Relaxed surfaces of Li3Ga3N4 (I-42m)

Miller indices refer to the conventional cell with roughly a = 4.7 Å, c = 9.3 Å. A slab's termination, or an adsorbate's site, needn't be the most stable one. Unless it was free, the lattice is the bulk crystal's, which may come from another functional.

A (111) slab (21 Ga, 21 Li and 28 N atoms), relaxed in r2SCAN with the first 28 atoms held:
70
Lattice="6.4984 0 0 -3.2492 9.9655 0 0 0 24.8107" pbc="T T F"
N 1.679 2.287 10.488
N 4.819 2.287 10.488
Li 0 3.394 10.87
Ga 3.249 3.394 10.87
Li -1.625 8.376 10.87
Li 1.625 8.376 10.87
N 3.249 9.501 11.2
N 0 9.465 11.303
Ga 1.625 0.637 11.637
Ga 4.874 0.637 11.637
N -1.57 6.74 12.024
N 1.57 6.74 12.024
Li 1.625 2.864 12.405
Li 4.874 2.864 12.405
Ga 0 7.847 12.405
Li 3.249 7.847 12.405
N 3.249 3.988 12.736
N 0 3.953 12.839
Ga -1.625 5.091 13.173
Ga 1.625 5.091 13.173
N 1.57 1.228 13.559
N 4.928 1.228 13.559
Ga 0 2.334 13.941
Li 3.249 2.334 13.941
Li -1.625 7.317 13.941
Li 1.625 7.317 13.941
N 0 8.442 14.271
N 3.249 8.406 14.374
Li 3.273 2.197 6.607
Ga -0.016 3.347 7.055
N 1.698 3.117 7.211
N 4.761 3.219 7.402
Li 1.512 9.432 7.443
Li -1.571 9.529 7.426
Li 3.035 4.368 7.819
N 3.236 0.658 7.976
N -0.016 0.565 8.138
Ga 4.827 1.615 8.616
Ga 1.65 1.722 8.618
Ga -0.013 7.063 8.555
N 1.638 7.82 8.999
N -1.651 7.865 9.019
Li 5.035 4.095 9.072
Ga 3.236 8.98 9.232
Li -0.039 9.36 9.398
N -0.056 5.406 9.501
N 3.284 5.003 9.765
Ga 1.702 5.992 10.182
Ga -1.766 6.144 10.219
Ga 1.642 9.567 14.617
Ga -1.674 9.642 14.662
N -1.635 5.674 15.034
N 1.685 5.746 15.002
Ga 3.315 6.684 15.616
Li 0.023 6.684 15.662
Ga 1.647 4.073 15.765
N 0.028 3.015 15.921
Ga 4.849 3.995 15.914
Li 3.582 1.351 16.232
N 3.2 3.201 16.315
N 1.699 0.334 16.501
Li -0.166 0.993 16.578
N 1.494 9.874 16.591
Li 1.73 2.117 17.128
Ga -0.332 9.105 17.079
Ga 2.07 8.309 17.41
N 3.261 6.934 17.509
N 0.287 7.506 17.768
Li 1.581 6.116 18.118
Li -1.494 6.957 18.194

A (110) slab (12 Ga, 12 Li and 16 N atoms), relaxed in r2SCAN:
40
Lattice="5.7224 0 0 -2.0326 5.3492 0 0 0 27.0567" pbc="T T F"
Li 0.725 1.285 6.472
N 2.353 2.003 6.953
Ga 1.273 3.103 8.009
Ga 3.555 1.367 8.217
N -0.236 1.958 8.574
Li 3.676 5.175 8.62
N 1.719 4.765 8.75
Li 1.066 1.338 9.963
N 2.943 1.843 10.147
Li 2.707 3.769 10.127
N -1.048 4.587 10.29
Ga -0.956 2.6 10.372
Ga 0.831 5.224 10.463
Ga -1.995 5.254 11.838
N 0.023 1.851 11.892
Li 1.946 2.509 11.883
N 1.898 4.57 11.955
N -1.001 4.566 13.437
Li 0.994 1.216 13.521
Ga -0.948 2.557 13.497
Li 2.839 3.89 13.536
N 2.876 1.891 13.62
Ga 0.897 5.231 13.56
N 0.053 1.895 15.102
Ga 1.883 2.579 15.219
N 1.868 4.525 15.165
Li -1.931 5.184 15.174
Ga 4.709 2.549 16.593
Ga 0.889 5.275 16.685
N 2.829 1.912 16.767
Li 0.862 1.094 16.929
N -0.935 4.518 16.909
Li 2.911 4.012 17.094
N -0.126 2.09 18.307
Li 1.832 2.5 18.436
N 1.609 4.632 18.483
Ga -0.323 4.042 18.84
Ga 5.15 0.428 19.048
N -1.525 4.678 20.104
Li 2.57 3.959 20.585

A (111) slab (21 Ga, 21 Li and 28 N atoms), relaxed in r2SCAN with the first 24 atoms held:
70
Lattice="6.4984 0 0 -3.2492 9.9655 0 0 0 24.429" pbc="T T F"
N 0 5.048 10.432
N 3.249 5.012 10.535
Ga -1.625 6.15 10.87
Ga 1.625 6.15 10.87
N 1.679 2.287 11.256
N 4.819 2.287 11.256
Li 0 3.394 11.637
Ga 3.249 3.394 11.637
Li -1.625 8.376 11.637
Li 1.625 8.376 11.637
N 3.249 9.501 11.968
N 0 9.465 12.071
Ga 1.625 0.637 12.405
Ga 4.874 0.637 12.405
N -1.57 6.74 12.792
N 1.57 6.74 12.792
Li 1.625 2.864 13.173
Li 4.874 2.864 13.173
Ga 0 7.847 13.173
Li 3.249 7.847 13.173
N 3.249 3.988 13.503
N 0 3.953 13.606
Ga -1.625 5.091 13.941
Ga 1.625 5.091 13.941
Li 1.844 4.687 6.599
Li 4.654 4.687 6.599
Ga 3.249 2.313 7.106
N 3.249 6.037 7.317
N 0 6.029 7.385
Li 0 2.127 7.468
Ga -1.673 6.846 8.013
Ga 1.673 6.846 8.013
Li -1.522 9.62 8
Li 1.522 9.62 8
N 1.566 3.279 8.224
N 4.932 3.279 8.224
Ga 0 4.44 8.496
N 3.249 0.812 8.635
Li 3.249 4.484 8.609
N 0 0.586 8.846
Ga 1.638 1.666 9.426
Ga 4.86 1.666 9.426
N -1.673 7.82 9.667
N 1.673 7.82 9.667
Li 0 8.973 9.966
Ga 3.249 8.956 9.984
Li 1.595 3.921 10.112
Li 4.903 3.921 10.112
N 1.568 1.252 14.285
N 4.931 1.252 14.285
Li -1.724 7.339 14.805
Li 1.724 7.339 14.805
Li 3.249 2.218 14.932
Ga 0 2.267 14.862
N 0 8.399 14.987
N 3.249 8.513 15.347
Ga -1.554 9.609 15.374
Ga 1.554 9.609 15.374
N -1.678 5.747 15.792
N 1.678 5.747 15.792
Li 0 6.705 16.274
N 0 3.015 16.738
Ga 1.672 4.113 16.65
Ga 4.826 4.113 16.65
Ga 3.249 6.775 16.67
N 2.631 0.27 17.089
N 3.868 0.27 17.089
N 3.249 3.184 17.091
Li 1.793 1.905 17.732
Li 4.706 1.905 17.732

A (114) slab (18 Ga, 18 Li and 24 N atoms), relaxed in r2SCAN with the first 20 atoms held:
60
Lattice="6.4984 0 0 3.2492 8.026 0 0 0 24.5913" pbc="T T F"
N 3.249 4.811 10.844
Li 3.249 2.765 10.881
Ga 6.498 2.765 10.881
N 6.498 4.723 10.908
Li 1.625 1.449 11.835
Li 4.874 1.449 11.835
Ga 4.874 5.462 11.835
Ga 8.123 5.462 11.835
N 4.928 7.473 11.841
N 8.068 7.473 11.841
Ga 3.249 0.134 12.788
Li 6.498 0.134 12.788
N 3.249 2.092 12.815
N 6.498 2.18 12.751
Ga 1.625 2.831 13.742
Ga 4.874 2.831 13.742
N 4.819 4.842 13.747
N 8.177 4.842 13.747
Li 4.874 6.844 13.742
Li 8.123 6.844 13.742
N 6.498 2.717 6.815
N 3.249 2.666 7.06
Ga 1.588 3.603 7.064
Ga 4.911 3.603 7.064
Li 5.014 7.055 7.545
Li 7.983 7.055 7.545
N 4.869 5.18 8.036
N 8.127 5.18 8.036
Li 6.498 1.58 8.422
Ga 3.249 1.744 8.668
Ga 3.249 5.643 8.881
N 6.498 7.832 8.874
Li 6.498 5.724 8.976
N 3.249 7.578 8.959
Li 4.884 4.063 9.681
Li 8.113 4.063 9.681
N 1.607 2.011 9.974
N 4.891 2.011 9.974
Ga 4.84 8.024 9.959
Ga 8.156 8.024 9.959
Ga 3.249 5.511 14.643
Li 6.498 5.479 14.618
N 3.249 7.467 14.731
N 6.498 7.565 14.678
N 1.581 2.201 15.647
N 4.917 2.201 15.647
Ga 1.63 0.249 15.681
Ga 4.868 0.249 15.681
Li 4.843 4.1 15.71
Li 8.154 4.1 15.71
Li 3.249 2.657 16.595
Ga 6.498 2.674 16.614
N 3.249 4.88 16.635
N 6.498 4.748 16.811
Ga 4.884 5.847 17.228
Ga 8.112 5.847 17.228
N 4.893 7.636 17.523
N 8.103 7.636 17.523
Li 6.498 0.116 18.224
Li 3.249 0.009 18.319

A (213) slab (36 Ga, 36 Li and 48 N atoms), relaxed in r2SCAN with the first 46 atoms held:
120
Lattice="10.2748 0 0 -2.055 11.2587 0 0 0 24.3771" pbc="T T F"
N -0.462 4.646 10.469
N -1.49 10.275 10.469
Li 3.082 3.376 10.666
Li 8.22 3.376 10.666
Li 2.055 9.005 10.666
Li 7.192 9.005 10.666
N 1.524 2.143 10.92
N 0.497 7.772 10.92
Ga 0 0.842 11.096
Ga -1.027 6.472 11.096
N 2.517 5.19 11.3
N 1.49 10.819 11.3
Ga 1.027 3.938 11.526
Li 6.165 3.938 11.526
Ga 0 9.568 11.526
Li 5.137 9.568 11.526
N 4.641 2.649 11.693
N 3.613 8.278 11.693
Ga 3.082 1.405 11.955
Ga 2.055 7.034 11.955
N 6.73 0.142 12.189
N 5.703 5.771 12.189
Li 4.11 4.501 12.385
Li 9.247 4.501 12.385
Li 3.082 10.13 12.385
Li 8.22 10.13 12.385
N 7.689 3.268 12.64
N 6.661 8.898 12.64
Ga 6.165 1.968 12.815
Ga 5.137 7.597 12.815
N 9.709 0.686 13.019
N 8.682 6.315 13.019
Li 2.055 5.063 13.245
Ga 7.192 5.063 13.245
Li 1.027 10.693 13.245
Ga 6.165 10.693 13.245
N 0.531 3.774 13.413
N -0.497 9.404 13.413
Ga 9.247 2.53 13.675
Ga 8.22 8.159 13.675
N 2.62 1.267 13.908
N 1.593 6.896 13.908
Li 0 5.626 14.105
Li 5.137 5.626 14.105
Li -1.027 11.255 14.105
Li 4.11 11.255 14.105
Li 0.444 6.979 6.767
Li 1.58 1.42 6.866
N 7.727 2.38 7.083
Li 6.585 0.829 7.238
Ga 9.468 1.772 7.284
N 9.009 5.424 7.3
N 8.014 11.177 7.324
Li 3.969 1.949 7.668
Li 3.05 7.451 7.688
Ga -0.541 10.312 7.682
N 0.627 2.859 7.769
Ga 7.818 4.096 7.797
N -0.54 8.44 7.764
N 2.858 0.353 7.891
Ga 0.449 4.701 8.026
N 1.729 6.06 8.06
Li 5.086 4.799 8.179
Ga 8.645 6.993 8.169
Li 6.234 8.071 8.613
N 3.684 3.552 8.817
N 2.646 9.068 8.812
Li 7.34 2.122 8.913
Li 1.103 7.768 8.932
Li 2.091 2.087 8.967
Ga 7.275 10.786 9.009
N 5.695 0.98 9.096
N 4.725 6.629 9.077
Ga 2.147 10.887 9.063
Ga 3.016 5.366 9.305
N 6.657 4.106 9.463
Li -0.089 2.812 9.597
Ga 5.12 2.724 9.743
Ga 4.135 8.394 9.712
Li -0.999 8.637 9.659
N 5.695 9.743 9.653
N 8.781 1.249 9.929
N 7.763 7.168 9.877
Ga 6.217 5.981 10.198
Ga 7.066 0.257 10.269
Ga 2.056 3.009 14.499
N 3.538 4.379 14.477
Ga 1.045 8.63 14.494
N 2.537 10.023 14.473
N 5.605 1.743 14.65
N 4.584 7.386 14.764
Ga 4.117 9.148 15.024
Li 9.014 0.614 15.062
Ga 4.045 0.694 15.104
N 6.602 4.943 15.077
Li 8.205 5.982 15.199
Ga 2.996 6.244 15.152
N 5.611 10.455 15.227
Ga 5.107 3.497 15.293
N 8.648 2.373 15.677
N 7.801 8.01 15.673
Li 6.156 6.873 15.803
Li 6.987 1.26 15.937
Ga 7.284 9.765 15.957
Ga 7.441 3.768 16.336
N -1.757 11.214 16.316
Ga 0.025 1.912 16.458
N 1.392 3.129 16.453
N -0.691 5.646 16.484
Ga -0.808 7.493 16.508
N 0.51 8.794 16.467
Ga 0.091 10.625 16.701
Ga 1.034 4.982 16.766
N 3.511 0.586 16.959
N 2.59 6.004 17.013
N 5.742 3.301 17.175
Li 2.676 2.203 17.393
Li 4.225 4.831 17.445
Li 1.903 7.759 17.381
Li 5.017 1.569 17.676

A (110) slab (24 Ga, 24 Li and 32 N atoms), relaxed in r2SCAN:
80
Lattice="6.4984 0 0 0 9.4209 0 0 0 27.0567" pbc="T T F"
Li 0 2.315 6.609
Ga 3.249 1.532 6.655
N 1.553 1.338 6.979
N 4.945 1.338 6.979
Li 1.49 8.919 7.411
Li 5.009 8.919 7.411
Li 1.578 4.548 8.028
Li 4.921 4.548 8.028
N 0 3.476 8.439
N 3.249 7.904 8.392
N 3.249 3.493 8.592
N 0 8.032 8.629
Ga 1.555 2.291 8.725
Ga 4.944 2.291 8.725
Ga 1.687 7.164 9.164
Ga 4.811 7.164 9.164
Li 3.249 0.102 9.851
Li 0 4.592 10.142
Ga 0 9.413 10.085
Ga 3.249 4.59 10.169
N 1.564 1.111 10.264
N 4.934 1.111 10.264
N 1.678 5.759 10.375
N 4.821 5.759 10.375
N 3.249 3.438 11.802
N 0 8.167 11.755
Li 1.679 9.318 11.759
Li 4.82 9.318 11.759
Ga 1.62 2.261 11.883
Ga 4.879 2.261 11.883
Li 1.644 4.604 11.904
Li 4.854 4.604 11.904
N 3.249 8.12 11.949
N 0 3.445 11.963
Ga 1.606 6.969 12.024
Ga 4.892 6.969 12.024
N 1.687 1.059 13.481
N 4.812 1.059 13.481
Ga 0 4.597 13.548
Li 0 9.327 13.465
Ga 3.249 9.307 13.508
Li 3.249 4.616 13.592
N 1.562 5.769 13.576
N 4.936 5.769 13.576
Ga 1.643 2.258 15.033
Ga 4.855 2.258 15.033
N 0 3.41 15.108
N 3.249 8.155 15.094
Ga 1.63 6.972 15.174
Ga 4.869 6.972 15.174
Li 1.605 9.315 15.153
Li 4.893 9.315 15.153
N 3.249 3.456 15.302
Li 1.571 4.607 15.297
Li 4.928 4.607 15.297
N 0 8.149 15.255
N 1.572 1.049 16.682
N 4.927 1.049 16.682
N 1.685 5.822 16.793
N 4.813 5.822 16.793
Ga 0 9.301 16.888
Li 3.249 9.302 16.914
Ga 3.249 4.702 16.971
Li 0 4.813 17.206
Ga 1.562 2.454 17.892
Ga 4.936 2.454 17.892
Ga 1.695 7.001 18.332
Ga 4.804 7.001 18.332
N 3.249 3.322 18.428
N 0 8.203 18.464
N 3.249 8.186 18.618
N 0 3.194 18.665
Li 1.672 9.259 19.029
Li 4.827 9.259 19.029
Li 1.76 4.208 19.646
Li 4.739 4.208 19.646
N 1.696 6.049 20.078
N 4.803 6.049 20.078
Ga 0 6.242 20.401
Li 3.249 7.026 20.448
